Relaxed point defects in Mg5CdS6 (C2/m)

Each is one defect in a periodic cell, named by the atoms that it adds and removes. Nearby atoms may have rearranged, and its site needn't be the most stable one. Unless it was free, the lattice is the bulk crystal's, which may come from another functional.

Rh in place of one Mg atom (Cd4Mg19RhS24, atomic moments summing to 0.9 μB), relaxed in HSE06:
48
Lattice="-5.3748 5.5714 6.0574 -5.3748 -5.5714 6.0574 7.4962 5.5714 6.0725" pbc="T T T"
Mg -1.067 1.854 3.006
S -3.195 -1.884 4.534
S -3.199 1.885 4.534
S -0.005 3.677 4.548
S -0.053 0 4.592
Mg -2.149 0.002 6.05
Mg 1.061 1.847 6.059
Mg -5.371 1.852 6.058
Mg -2.187 3.736 6.065
Mg 4.304 3.743 6.059
S 5.536 5.574 7.448
S -4.354 -3.719 7.504
S -4.236 -0.012 7.517
S -1.104 1.911 7.546
S -4.327 3.661 7.547
S -1.027 5.571 7.528
S -1.109 -1.913 7.557
S 2.131 3.686 7.56
Mg -3.236 -1.863 9.085
Cd -6.43 0.003 9.067
Cd -0.017 0.008 9.097
Mg -3.231 1.861 9.087
Mg 3.182 1.859 9.114
Mg -6.434 3.716 9.063
Mg -0.021 3.713 9.09
Cd -3.235 5.566 9.079
Cd 3.178 5.571 9.11
Mg -0.017 7.437 9.091
S -2.225 0.004 10.648
S -5.383 1.889 10.616
S 1.075 1.913 10.629
S -2.149 3.664 10.63
S -2.143 7.488 10.62
S -8.788 0 10.729
S 0.984 5.587 10.659
S 1.102 9.293 10.672
Mg -4.314 0.002 12.117
Rh 2.122 0.001 12.124
Mg -7.556 1.832 12.118
Mg -1.065 1.839 12.111
Mg -4.314 3.727 12.117
Mg 2.119 3.722 12.119
Mg -1.103 5.573 12.126
S -3.247 1.898 13.629
S -0.053 3.689 13.643
S -3.199 5.574 13.584
S -0.057 7.458 13.642
Mg -2.185 3.721 15.17

Rh in place of one Mg atom (Cd4Mg19RhS24, charge -1, atomic moments summing to 1.8 μB), relaxed in HSE06:
48
Lattice="-5.3748 5.5714 6.0574 -5.3748 -5.5714 6.0574 7.4962 5.5714 6.0725" pbc="T T T"
Mg -1.067 1.852 2.995
S -3.196 -1.908 4.565
S -0.072 0.001 4.594
S -3.196 1.911 4.566
S 0.018 3.661 4.572
Mg -2.167 0.002 6.061
Mg 1.061 1.84 6.059
Mg -2.195 3.754 6.06
Mg 4.318 3.754 6.059
S -1.115 -1.896 7.549
S -4.262 0.002 7.529
S -1.114 1.9 7.548
S 2.105 3.662 7.546
S -1.026 5.573 7.531
S -4.317 -3.645 7.574
S -4.317 3.646 7.574
S 5.386 5.573 7.557
Mg -3.241 -1.87 9.085
Cd -6.467 0.002 9.097
Cd 0 0.002 9.108
Mg -3.241 1.873 9.086
Mg 3.19 1.853 9.124
Mg -6.443 3.722 9.052
Mg -0.011 3.702 9.091
Cd -3.252 5.572 9.068
Cd 3.215 5.573 9.079
Mg -0.011 7.444 9.091
S -8.639 0.001 10.619
S -2.226 0.002 10.645
S -5.357 1.913 10.63
S 1.065 1.928 10.602
S -2.138 3.675 10.628
S 1.01 5.573 10.647
S -2.138 7.471 10.628
S 1.064 9.219 10.602
Mg -4.314 0.002 12.117
Rh 2.122 0.001 12.124
Mg -7.57 1.821 12.117
Mg -1.057 1.82 12.116
Mg -4.313 3.734 12.117
Mg 2.122 3.701 12.125
Mg -1.085 5.573 12.115
Mg 2.122 7.445 12.124
S -3.27 1.913 13.604
S -0.056 3.664 13.611
S -3.18 5.573 13.582
S -0.056 7.482 13.611
Mg -2.185 3.722 15.182

Rh in place of one Mg atom (Cd4Mg19RhS24, charge -2, atomic moments summing to 0.9 μB), relaxed in HSE06:
48
Lattice="-5.3748 5.5714 6.0574 -5.3748 -5.5714 6.0574 7.4962 5.5714 6.0725" pbc="T T T"
Mg -1.019 1.826 3.004
S -3.176 -1.886 4.51
S -3.175 1.887 4.51
S 0.007 3.652 4.587
S -0.131 0 4.745
Mg 4.347 3.731 6.036
Mg -2.205 0.001 6.106
Mg 1.036 1.838 6.095
Mg -2.213 3.736 6.051
Mg 1.056 5.572 6.064
Rh -5.075 5.571 7.363
S -4.297 -3.379 7.485
S -4.294 0 7.523
S -4.296 3.38 7.485
S 2.118 3.679 7.526
S -1.027 5.572 7.523
S 5.353 5.573 7.469
S -1.115 -1.889 7.574
S -1.114 1.89 7.573
Mg -0.032 3.708 9.049
Mg -0.032 7.436 9.049
Mg -3.244 -1.835 9.106
Cd -6.491 0.001 9.106
Mg -3.243 1.835 9.106
Mg 3.185 1.849 9.147
Mg -6.394 3.746 9.061
Cd 3.248 5.572 9.052
Cd 0.047 0 9.163
Cd -3.233 5.571 9.202
S 1.014 2.013 10.521
S 1.015 9.13 10.52
S -8.603 0 10.602
S -2.243 0 10.636
S -5.368 1.92 10.645
S -2.171 3.677 10.639
S 0.99 5.572 10.626
S -2.17 7.467 10.64
Mg -7.588 1.837 12.109
Mg -1.028 1.842 12.093
Mg 2.074 3.743 12.057
Mg -1.082 5.572 12.141
Mg 2.075 7.4 12.057
Mg -4.339 3.734 12.153
S -3.256 1.893 13.583
S -0.073 3.657 13.611
S -3.166 5.572 13.594
S -0.073 7.487 13.611
Mg -2.19 3.724 15.204

Rh in place of one Mg atom (Cd4Mg19RhS24, charge -3), relaxed in HSE06:
48
Lattice="-5.3748 5.5714 6.0574 -5.3748 -5.5714 6.0574 7.4962 5.5714 6.0725" pbc="T T T"
Mg -1.006 1.777 3.014
S -3.174 -1.882 4.507
S -3.174 1.883 4.507
S -0.003 3.645 4.587
S -0.138 0 4.831
Mg 4.341 3.735 6.021
Mg -2.207 0.001 6.123
Mg 1.027 1.835 6.098
Mg -2.264 3.774 6.085
S 5.306 5.574 7.366
S -4.317 -3.393 7.48
S -4.297 0.001 7.512
S -4.316 3.395 7.48
S 2.11 3.67 7.516
S -0.954 5.572 7.5
S -1.117 -1.9 7.587
S -1.116 1.901 7.587
Rh -5.085 5.571 7.559
Mg -0.021 3.708 9.045
Cd 3.291 5.571 9.006
Mg -0.021 7.435 9.044
Mg -3.264 -1.862 9.085
Cd -6.486 0 9.1
Mg -3.264 1.862 9.085
Mg 3.194 1.855 9.138
Mg -6.381 3.796 9.071
Cd 0.045 0 9.16
Cd -3.145 5.571 9.18
S 1.025 2.016 10.507
S 1.026 9.126 10.505
S -8.599 0.001 10.573
S -2.273 -0.001 10.588
S -5.378 1.928 10.645
S 1 5.572 10.622
S -2.153 3.669 10.657
S -2.152 7.476 10.657
Mg -4.302 0.001 12.095
Mg -7.64 1.798 12.143
Mg -1.035 1.839 12.077
Mg 2.07 3.732 12.066
Mg -1.075 5.572 12.148
Mg 2.07 7.411 12.066
Mg -4.348 3.737 12.156
S -3.264 1.902 13.575
S -0.08 3.652 13.608
S -3.16 5.572 13.603
S -0.08 7.491 13.609
Mg -2.181 3.718 15.195

Sc in place of one Mg atom (Cd4Mg19S24Sc, charge +1), loosely relaxed in r2SCAN:
48
Lattice="-5.3748 5.5714 6.0574 -5.3748 -5.5714 6.0574 7.4962 5.5714 6.0725" pbc="T T T"
Mg -1.089 1.887 3.057
S 0.027 3.678 4.548
S -3.208 -1.898 4.555
S -0.059 0.002 4.577
S -3.208 1.902 4.557
Mg -2.151 0.001 6.048
Mg -2.126 3.716 6.045
Mg 1.062 1.844 6.06
Mg 4.25 3.718 6.072
S -4.334 -3.682 7.542
S -4.232 0.003 7.525
S -4.334 3.684 7.542
S -1.051 5.573 7.514
S -1.117 -1.905 7.556
S -1.116 1.907 7.557
S 2.097 3.68 7.571
S 5.388 5.573 7.553
Mg -3.215 -1.843 9.106
Cd -6.418 0.002 9.056
Cd -0.037 0.001 9.06
Mg -3.215 1.847 9.106
Mg 3.21 1.887 9.063
Mg -6.462 3.687 9.114
Mg -0.038 3.727 9.07
Cd -3.215 5.572 9.119
Cd 3.165 5.574 9.123
Mg -0.037 7.419 9.07
S -8.643 0.001 10.624
S -5.347 1.896 10.605
S 1.083 1.891 10.634
S -2.136 3.666 10.62
S -2.135 7.48 10.618
S 1.084 9.255 10.634
S -2.203 0.002 10.662
S 0.979 5.572 10.651
Mg -4.314 0.002 12.117
Sc 2.12 0.001 12.124
Mg -7.503 1.858 12.102
Mg -1.125 1.857 12.131
Mg -4.313 3.73 12.117
Mg 2.122 3.762 12.125
Mg -1.102 5.573 12.127
Mg 2.121 7.384 12.124
S -3.278 1.895 13.627
S -0.045 3.673 13.619
S -3.192 5.573 13.6
S -0.045 7.474 13.619
Mg -2.164 3.686 15.12

Sc in place of one Mg atom (Cd4Mg19S24Sc, charge -1), loosely relaxed in r2SCAN:
48
Lattice="-5.3748 5.5714 6.0574 -5.3748 -5.5714 6.0574 7.4962 5.5714 6.0725" pbc="T T T"
Mg -1.12 1.878 3.063
S -3.232 -1.879 4.614
S -0.041 -0.007 4.576
S -3.212 1.923 4.566
S 0.053 3.604 4.632
Mg -2.033 0.013 6.022
Mg 1.077 1.85 6.104
Mg -5.368 1.871 6.109
Mg -2.146 3.744 6.051
Mg 4.272 3.744 6.092
Mg 1.012 5.549 6.068
Sc -5.502 -1.654 6.392
S -3.93 0.103 7.479
S -1.063 5.576 7.549
S -4.333 -3.644 7.608
S -1.081 -1.929 7.591
S -1.059 1.952 7.597
S -4.331 3.695 7.556
S 2.104 3.695 7.613
S 5.444 5.542 7.58
Cd -6.381 -0.119 8.885
Mg -3.227 -1.848 9.117
Cd -0.024 0.028 9.112
Mg -3.224 1.897 9.098
Mg 3.211 1.882 9.144
Mg -6.468 3.663 9.101
Mg -0.004 3.71 9.122
Cd -3.225 5.57 9.119
Cd 3.224 5.578 9.122
Mg -0.035 7.446 9.112
S -8.653 0.004 10.64
S -5.348 1.883 10.616
S -2.159 3.67 10.625
S -2.135 7.476 10.644
S 1.081 9.253 10.64
S -2.237 -0.03 10.673
S 1.087 1.945 10.682
S 0.983 5.597 10.715
Mg -10.737 0.011 12.105
Mg -1.166 1.731 12.091
Mg -7.516 1.842 12.09
Mg -4.321 3.692 12.13
Mg -1.124 5.573 12.178
S -0.315 3.453 13.542
S -3.218 5.575 13.613
S -0.12 7.535 13.592
S -3.344 1.847 13.651
Mg -2.213 3.703 15.176

Sc in place of one Mg atom (Cd4Mg19S24Sc, atomic moments summing to 0.6 μB), loosely relaxed in r2SCAN:
48
Lattice="-5.3748 5.5714 6.0574 -5.3748 -5.5714 6.0574 7.4962 5.5714 6.0725" pbc="T T T"
Mg 0.007 0.005 0.009
Sc -1.066 1.902 3.023
S -3.184 -1.904 4.566
S -0.025 -0.008 4.589
S -3.234 1.908 4.552
S 0.065 3.713 4.581
Mg -5.354 -1.831 6.048
Mg -2.152 -0.001 6.041
Mg 1.082 1.846 6.065
Mg -2.16 3.737 6.054
Mg 4.273 3.723 6.053
S -4.277 -3.659 7.548
S -1.099 -1.882 7.547
S -4.243 0.01 7.518
S -1.112 1.902 7.542
S -4.333 3.672 7.542
S -1.01 5.578 7.515
S 5.379 5.57 7.536
S 2.103 3.661 7.552
Mg -3.204 -1.85 9.077
Cd -6.445 0.018 9.081
Cd -0.007 0.015 9.09
Mg -3.226 1.877 9.075
Mg 3.208 1.879 9.104
Mg -6.449 3.703 9.081
Mg -0.011 3.703 9.087
Cd -3.194 5.563 9.077
Cd 3.172 5.557 9.098
Mg -0.007 7.449 9.09
S -8.649 0.003 10.642
S -2.212 0.008 10.646
S -5.335 1.913 10.604
S 1.093 1.906 10.635
S -2.127 3.665 10.62
S -2.125 7.491 10.612
S 1.082 9.26 10.637
S 0.988 5.571 10.662
Mg -4.283 0.029 12.138
Mg -7.495 1.848 12.096
Mg -1.105 1.847 12.111
Mg -4.288 3.721 12.132
Mg -1.113 5.607 12.092
Mg 2.099 7.418 12.136
S -3.271 1.917 13.622
S -0.082 3.71 13.596
S -3.178 5.586 13.591
S -0.058 7.482 13.631
Mg -2.194 3.719 15.154

Sc in place of one Mg atom (Cd4Mg19S24Sc, charge -3), loosely relaxed in r2SCAN:
48
Lattice="-5.3748 5.5714 6.0574 -5.3748 -5.5714 6.0574 7.4962 5.5714 6.0725" pbc="T T T"
Mg -0.011 0.031 0.041
Sc -1.068 2.262 3.034
S -3.188 2.01 4.549
S -3.147 -1.927 4.608
S -0.084 0.05 4.594
S 0.26 3.571 4.814
Mg -2.127 0.03 6.025
Mg 1.143 1.777 6.143
Mg 4.296 3.719 6.118
Mg -2.13 3.777 6.064
Mg 1.1 5.591 6.093
S -4.137 0.026 7.466
S -4.373 3.639 7.519
S -0.979 5.585 7.511
S 5.443 5.622 7.544
S -4.327 -3.564 7.573
S -1.093 -1.888 7.566
S -1.11 1.921 7.588
S 2.134 3.641 7.617
Mg -3.208 -1.849 9.112
Cd -6.451 -0.228 9.092
Cd -0.011 0.017 9.099
Mg -3.267 1.884 9.058
Mg 3.251 1.885 9.141
Mg -6.445 3.708 9.094
Mg -0.011 3.712 9.097
Cd -3.232 5.588 9.078
Cd 3.214 5.586 9.119
Mg -0.01 7.451 9.1
S -2.209 -0.008 10.644
S -5.335 1.904 10.615
S 1.095 1.923 10.605
S -2.152 3.643 10.579
S -2.052 7.502 10.644
S 1.074 9.257 10.633
S -8.752 0.03 10.72
S 0.962 5.582 10.682
Mg -1.167 1.776 12.05
Mg -7.488 1.838 12.099
Mg -4.315 3.72 12.079
Mg 2.11 3.777 12.132
Mg -1.116 5.594 12.106
Mg 2.095 7.406 12.152
S -0.277 3.568 13.38
S -3.341 1.936 13.617
S -3.186 5.57 13.611
S -0.055 7.48 13.642
Mg -2.183 3.728 15.143

Sc in place of one Mg atom (Cd4Mg19S24Sc, charge -2, atomic moments summing to 0.6 μB), relaxed in r2SCAN:
48
Lattice="-5.3748 5.5714 6.0574 -5.3748 -5.5714 6.0574 7.4962 5.5714 6.0725" pbc="T T T"
Sc -1.076 1.912 3.021
S -3.213 1.918 4.549
S -3.171 -1.956 4.593
S -0.057 -0.013 4.574
S 0.087 3.66 4.59
Mg -2.155 -0.016 6.027
Mg -5.363 -1.851 6.062
Mg 1.083 1.812 6.054
Mg -2.16 3.724 6.052
Mg 4.266 3.713 6.068
Mg -5.361 5.553 6.072
S -1.107 -1.915 7.546
S -4.216 -0.013 7.504
S -1.124 1.896 7.535
S -4.355 3.617 7.526
S 2.074 3.61 7.546
S -0.974 5.554 7.49
S 5.419 5.563 7.533
S -4.303 -3.668 7.567
Mg -3.197 -1.877 9.082
Cd -6.449 -0.005 9.078
Cd -0.014 0.001 9.09
Mg -3.232 1.862 9.07
Mg 3.211 1.866 9.105
Mg -6.453 3.677 9.081
Mg -0.012 3.683 9.089
Cd -3.179 5.53 9.076
Cd 3.159 5.535 9.097
Mg -0.012 7.425 9.089
S -2.222 -0.012 10.649
S -5.323 1.915 10.605
S 1.102 1.9 10.641
S -2.107 3.614 10.624
S -2.101 7.49 10.626
S 1.072 9.226 10.634
S -8.681 -0.018 10.655
S 0.949 5.55 10.689
Mg -4.275 0.012 12.13
Mg -7.499 1.816 12.107
Mg -1.112 1.818 12.121
Mg -4.296 3.717 12.109
Mg -1.125 5.584 12.104
Mg 2.105 7.39 12.119
S -3.305 1.925 13.6
S -0.128 3.666 13.593
S -3.179 5.562 13.589
S -0.075 7.487 13.623
Mg -2.209 3.693 15.154

Sc in place of one Mg atom (Cd4Mg19S24Sc, charge +1), relaxed in HSE06:
48
Lattice="-5.3748 5.5714 6.0574 -5.3748 -5.5714 6.0574 7.4962 5.5714 6.0725" pbc="T T T"
Sc -1.076 1.871 3.024
S -3.182 1.911 4.546
S -3.195 -1.899 4.558
S -0.069 0.016 4.576
S 0.017 3.651 4.552
Mg 4.263 3.714 6.045
Mg -2.158 -0.014 6.084
Mg 1.077 1.837 6.083
Mg -2.167 3.749 6.084
S -1.105 -1.905 7.544
S -4.259 0.002 7.526
S -1.108 1.906 7.547
S -4.333 3.673 7.549
S 2.108 3.674 7.549
S -1.026 5.575 7.515
S 5.413 5.588 7.546
S -4.343 -3.66 7.561
Mg -3.203 -1.842 9.079
Cd -6.451 0.032 9.083
Cd -0.016 0.004 9.09
Mg -3.225 1.866 9.081
Mg 3.194 1.866 9.098
Mg -6.451 3.678 9.083
Mg -0.015 3.705 9.09
Cd -3.203 5.551 9.077
Cd 3.172 5.551 9.103
Mg -0.015 7.436 9.09
S -8.642 0.002 10.639
S -5.342 1.91 10.616
S 1.077 1.905 10.632
S -2.139 3.672 10.629
S -2.157 7.474 10.602
S 1.075 9.237 10.635
S -2.219 -0.007 10.655
S 0.995 5.575 10.664
Mg -4.292 0.029 12.14
Mg -7.496 1.839 12.09
Mg -1.107 1.837 12.098
Mg -4.294 3.714 12.135
Mg 2.136 3.749 12.096
Mg -1.114 5.6 12.097
Mg 2.091 7.41 12.147
S -3.249 1.903 13.635
S -0.049 3.652 13.628
S -3.187 5.565 13.584
S -0.063 7.481 13.621
Mg -2.203 3.728 15.159
Mg -3.247 5.558 18.154

Sc in place of one Mg atom (Cd4Mg19S24Sc, atomic moments summing to 0.7 μB), relaxed in HSE06:
48
Lattice="-5.3748 5.5714 6.0574 -5.3748 -5.5714 6.0574 7.4962 5.5714 6.0725" pbc="T T T"
Sc -1.074 1.883 3.022
S -3.19 -1.904 4.557
S -0.035 -0.006 4.595
S -3.236 1.902 4.561
S 0.053 3.693 4.582
Mg -5.366 -1.834 6.05
Mg -2.158 -0.004 6.048
Mg 1.079 1.839 6.074
Mg -2.16 3.736 6.054
Mg 4.273 3.727 6.059
Mg -5.37 5.569 6.061
S -4.286 -3.665 7.544
S -4.254 -0.002 7.524
S -1.117 1.903 7.544
S -1.019 5.569 7.522
S 5.377 5.562 7.527
S -1.1 -1.895 7.55
S -4.337 3.67 7.551
S 2.103 3.659 7.559
Mg -3.215 -1.854 9.079
Cd -6.45 0.003 9.083
Cd -0.015 0.005 9.089
Mg -3.237 1.867 9.083
Mg 3.206 1.867 9.096
Mg -6.452 3.698 9.082
Mg -0.016 3.705 9.09
Cd -3.21 5.561 9.079
Cd 3.179 5.561 9.099
Mg -0.015 7.439 9.089
S -8.647 -0.004 10.638
S -2.214 0.007 10.646
S -5.356 1.905 10.613
S 1.086 1.903 10.634
S -2.136 3.659 10.621
S -2.133 7.48 10.619
S 1.07 9.248 10.629
S 0.986 5.569 10.658
Mg -4.298 0.013 12.128
Mg -7.516 1.84 12.113
Mg -1.108 1.837 12.106
Mg -4.305 3.728 12.121
Mg -1.108 5.585 12.108
Mg 2.112 7.412 12.122
S -3.274 1.911 13.616
S -0.083 3.691 13.598
S -3.189 5.576 13.592
S -0.048 7.475 13.624
Mg -2.191 3.715 15.159

Sc in place of one Mg atom (Cd4Mg19S24Sc, charge -1, atomic moments summing to 1.1 μB), relaxed in HSE06:
48
Lattice="-5.3748 5.5714 6.0574 -5.3748 -5.5714 6.0574 7.4962 5.5714 6.0725" pbc="T T T"
Mg -0.003 -0.002 0.003
Sc -1.076 1.911 3.028
S -3.194 -1.904 4.564
S -0.043 -0.008 4.588
S -3.241 1.917 4.56
S 0.087 3.652 4.62
Mg -2.147 0.003 6.042
Mg -2.159 3.743 6.048
Mg -5.372 -1.833 6.072
Mg 1.079 1.825 6.084
Mg 4.273 3.734 6.052
S -4.216 -0.005 7.512
S -4.336 3.66 7.547
S -1.022 5.573 7.519
S 5.395 5.573 7.531
S -4.285 -3.667 7.555
S -1.112 -1.91 7.553
S -1.124 1.916 7.551
S 2.107 3.665 7.569
Mg -3.217 -1.857 9.083
Cd -6.454 -0.013 9.081
Cd -0.016 0.008 9.09
Mg -3.244 1.865 9.08
Mg 3.216 1.868 9.101
Mg -6.451 3.687 9.083
Mg -0.014 3.704 9.089
Cd -3.216 5.559 9.079
Cd 3.187 5.564 9.102
Mg -0.013 7.44 9.089
S -2.226 0.002 10.646
S -5.331 1.933 10.636
S 1.095 1.92 10.628
S -2.135 3.664 10.606
S -2.125 7.475 10.619
S 1.076 9.235 10.627
S -8.686 -0.004 10.656
S 0.994 5.569 10.659
Mg -4.305 0.015 12.127
Mg -7.515 1.836 12.098
Mg -1.111 1.829 12.091
Mg -4.303 3.736 12.128
Mg -1.099 5.583 12.111
Mg 2.107 7.404 12.136
S -3.278 1.903 13.613
S -0.128 3.656 13.561
S -3.182 5.58 13.593
S -0.073 7.505 13.599
Mg -2.188 3.715 15.153

Sc in place of one Mg atom (Cd4Mg19S24Sc, charge -3), relaxed in HSE06:
48
Lattice="-5.3748 5.5714 6.0574 -5.3748 -5.5714 6.0574 7.4962 5.5714 6.0725" pbc="T T T"
Mg -0.024 0.034 0.041
Sc -1.069 2.312 3.034
S -3.16 2.018 4.533
S -3.143 -1.926 4.612
S -0.092 0.059 4.586
S 0.273 3.537 4.821
Mg -2.118 0.032 6.029
Mg 4.303 3.725 6.131
Mg -2.121 3.789 6.059
Mg 1.091 5.585 6.091
Mg 1.155 1.755 6.154
S -4.132 0.039 7.452
S -4.374 3.643 7.513
S -0.991 5.585 7.521
S -4.354 -3.555 7.591
S -1.089 -1.895 7.565
S -1.102 1.928 7.591
S 2.138 3.643 7.621
S 5.448 5.632 7.555
Mg -3.211 -1.842 9.105
Cd -6.453 -0.233 9.093
Cd -0.009 0.012 9.099
Mg -3.269 1.883 9.053
Mg 3.25 1.886 9.142
Mg -6.444 3.711 9.092
Mg -0.011 3.715 9.098
Cd -3.244 5.587 9.083
Cd 3.226 5.587 9.115
Mg -0.008 7.451 9.099
S -2.212 -0.02 10.645
S -5.348 1.898 10.614
S 1.086 1.931 10.603
S -2.158 3.638 10.574
S -2.046 7.504 10.641
S 1.069 9.25 10.635
S -8.762 0.043 10.734
S 0.973 5.585 10.673
Mg -1.173 1.754 12.039
Mg -7.498 1.836 12.109
Mg -4.322 3.724 12.067
Mg 2.104 3.788 12.134
Mg -1.108 5.584 12.105
Mg 2.104 7.406 12.145
S -0.288 3.534 13.372
S -3.343 1.938 13.616
S -3.181 5.556 13.61
S -0.045 7.472 13.641
Mg -2.179 3.734 15.15

Sc in place of one Mg atom (Cd4Mg19S24Sc, charge -2, atomic moments summing to 0.7 μB), relaxed in HSE06:
48
Lattice="-5.3748 5.5714 6.0574 -5.3748 -5.5714 6.0574 7.4962 5.5714 6.0725" pbc="T T T"
Sc -1.076 1.9 3.025
S -3.173 -1.941 4.579
S -0.052 -0.025 4.586
S -3.219 1.924 4.575
S 0.087 3.641 4.614
Mg -2.153 -0.011 6.032
Mg -5.367 -1.846 6.068
Mg 1.081 1.806 6.07
Mg -2.16 3.733 6.053
Mg 4.272 3.722 6.062
Mg -5.365 5.553 6.061
Mg 1.083 5.575 6.069
S -4.211 -0.017 7.508
S -4.348 3.63 7.544
S -1.001 5.558 7.511
S 5.425 5.558 7.521
S -4.291 -3.673 7.552
S -1.109 -1.921 7.559
S -1.12 1.899 7.552
S 2.085 3.63 7.552
Mg -3.216 -1.877 9.078
Cd -6.453 -0.024 9.078
Cd -0.012 -0.004 9.088
Mg -3.241 1.854 9.078
Mg 3.217 1.867 9.098
Mg -6.452 3.674 9.083
Mg -0.009 3.689 9.087
Cd -3.211 5.543 9.076
Cd 3.187 5.551 9.099
Mg -0.008 7.425 9.087
S -2.223 -0.017 10.646
S -5.325 1.919 10.63
S 1.095 1.908 10.626
S -2.119 3.636 10.606
S -2.111 7.476 10.618
S 1.072 9.22 10.622
S -8.69 -0.013 10.653
S 0.968 5.556 10.668
Mg -7.511 1.818 12.106
Mg -1.112 1.813 12.101
Mg -4.301 3.728 12.116
Mg -1.107 5.57 12.112
Mg 2.114 7.387 12.122
S -3.295 1.914 13.596
S -0.131 3.645 13.562
S -3.179 5.565 13.594
S -0.07 7.495 13.6
Mg -2.183 3.69 15.154

Bi in place of one Mg atom (BiCd4Mg19S24, charge +3), loosely relaxed in r2SCAN:
48
Lattice="-5.3748 5.5714 6.0574 -5.3748 -5.5714 6.0574 7.4962 5.5714 6.0725" pbc="T T T"
Mg -1.094 1.911 3.104
S -0.053 -0.014 4.55
S -3.224 1.883 4.537
S 0.047 3.684 4.545
S -3.218 -1.901 4.556
Mg -2.135 -0.004 6.027
Mg 1.057 1.823 6.05
Mg -2.08 3.674 6.024
Mg 4.205 3.684 6.093
S -4.346 -3.663 7.53
S -4.193 -0.004 7.544
S -4.345 3.651 7.522
S -1.105 5.567 7.489
S -1.116 -1.899 7.559
S -1.11 1.9 7.554
S 2.087 3.712 7.574
S 5.382 5.577 7.576
Cd -6.359 0.003 9.027
Cd -0.042 0.002 9.028
Mg 3.223 1.927 9.019
Mg -0.098 3.763 9.013
Mg -0.102 7.367 9.003
Cd -3.209 5.572 9.149
Mg -3.15 -1.792 9.175
Mg -3.154 1.81 9.163
Mg -6.475 3.649 9.159
Cd 3.104 5.57 9.151
S -8.633 -0.004 10.604
S -5.336 1.863 10.602
S -2.143 3.673 10.624
S 0.939 5.576 10.633
S -2.138 7.475 10.62
S 1.094 9.233 10.646
S -2.146 0.008 10.686
S 1.091 1.929 10.65
Mg -4.314 0.001 12.117
Bi 2.119 0.004 12.119
Mg -7.456 1.89 12.084
Mg -4.31 3.752 12.127
Mg 2.124 3.8 12.124
Mg -1.118 5.579 12.149
Mg 2.12 7.344 12.126
Mg -1.17 1.9 12.152
S -3.297 1.889 13.63
S -0.03 3.691 13.638
S -3.201 5.59 13.628
S -0.034 7.476 13.622
Mg -2.158 3.663 15.071

Bi in place of one Mg atom (BiCd4Mg19S24, charge +2, atomic moments summing to 0.6 μB), relaxed in r2SCAN:
48
Lattice="-5.3748 5.5714 6.0574 -5.3748 -5.5714 6.0574 7.4962 5.5714 6.0725" pbc="T T T"
Mg -1.109 1.825 3.079
S -3.152 -1.909 4.503
S -3.231 1.897 4.55
S 0.006 3.672 4.526
S -0.054 -0.004 4.564
Mg -2.115 0.049 6.03
Mg 1.059 1.847 6.05
Mg -2.145 3.741 6.025
Mg 4.261 3.741 6.073
S -1.176 -1.9 7.501
S -4.218 0.069 7.55
S -1.111 1.901 7.549
S -4.286 3.681 7.537
S -1.033 5.581 7.517
S 5.421 5.575 7.529
S -4.305 -3.737 7.587
S 2.108 3.675 7.564
Cd -0.079 -0.06 9.009
Mg 3.223 1.834 9.018
Mg -6.367 3.715 9.023
Mg -0.045 3.717 9.011
Cd 3.211 5.608 9.022
Mg -0.075 7.507 9.004
Mg -3.21 -1.859 9.145
Cd -6.47 0.037 9.134
Cd -3.178 5.51 9.143
Mg -3.183 1.934 9.151
S -8.679 0.003 10.626
S -2.222 0.008 10.637
S 1.041 1.845 10.567
S -5.343 1.924 10.603
S 0.962 5.638 10.607
S -2.145 7.473 10.607
S 1.028 9.254 10.615
S -2.089 3.675 10.65
Mg -4.317 0.001 12.103
Mg -7.478 1.796 12.071
Mg -1.156 1.798 12.14
Mg -4.314 3.746 12.106
Bi 2.124 3.715 12.115
Mg -1.143 5.619 12.122
Mg 2.118 7.471 12.109
Mg 2.12 11.074 12.117
S -3.288 1.929 13.613
S -0.109 3.665 13.643
S -3.206 5.575 13.592
S -0.025 7.469 13.608
Mg -2.262 3.717 15.192

Bi in place of one Mg atom (BiCd4Mg19S24, charge -1), loosely relaxed in r2SCAN:
48
Lattice="-5.3748 5.5714 6.0574 -5.3748 -5.5714 6.0574 7.4962 5.5714 6.0725" pbc="T T T"
Bi -1.066 2.609 3.023
S -3.153 -1.885 4.564
S -3.285 2.01 4.617
S -0.011 -0.089 4.678
S 0.34 3.599 5.037
Mg -2.105 0.007 6.052
Mg 4.253 3.69 6.087
Mg -2.125 3.78 6.146
Mg 1.13 1.714 6.217
Mg 1.098 5.633 6.161
S 5.364 5.481 7.443
S -4.231 -3.561 7.49
S -4.181 0.006 7.454
S -4.367 3.685 7.543
S -1.079 -1.903 7.569
S -1.128 1.885 7.605
S -1.054 5.601 7.575
S 2.189 3.691 7.694
Mg -3.274 1.867 9.042
Mg -3.173 -1.828 9.102
Cd -6.445 -0.1 9.08
Cd -0.01 -0.013 9.09
Mg 3.253 1.865 9.138
Mg -6.447 3.743 9.082
Mg -0.01 3.705 9.092
Cd -3.328 5.611 9.078
Cd 3.307 5.614 9.102
Mg -0.01 7.448 9.092
S -2.211 3.691 10.487
S -2.233 -0.014 10.617
S -5.356 1.848 10.599
S 1.108 1.884 10.579
S 1.034 5.599 10.611
S -2.098 7.461 10.616
S 1.06 9.242 10.61
S -8.71 0.004 10.711
Mg -1.15 1.713 11.962
Mg 2.106 3.78 12.035
Mg -1.121 5.631 12.018
Mg 2.085 0.004 12.128
Mg -7.46 1.856 12.067
Mg -4.275 3.69 12.093
Mg 2.066 7.429 12.167
S -0.371 3.597 13.15
S -3.301 1.888 13.623
S -3.165 5.559 13.62
S -0.037 7.418 13.635
Mg -2.22 3.743 15.131
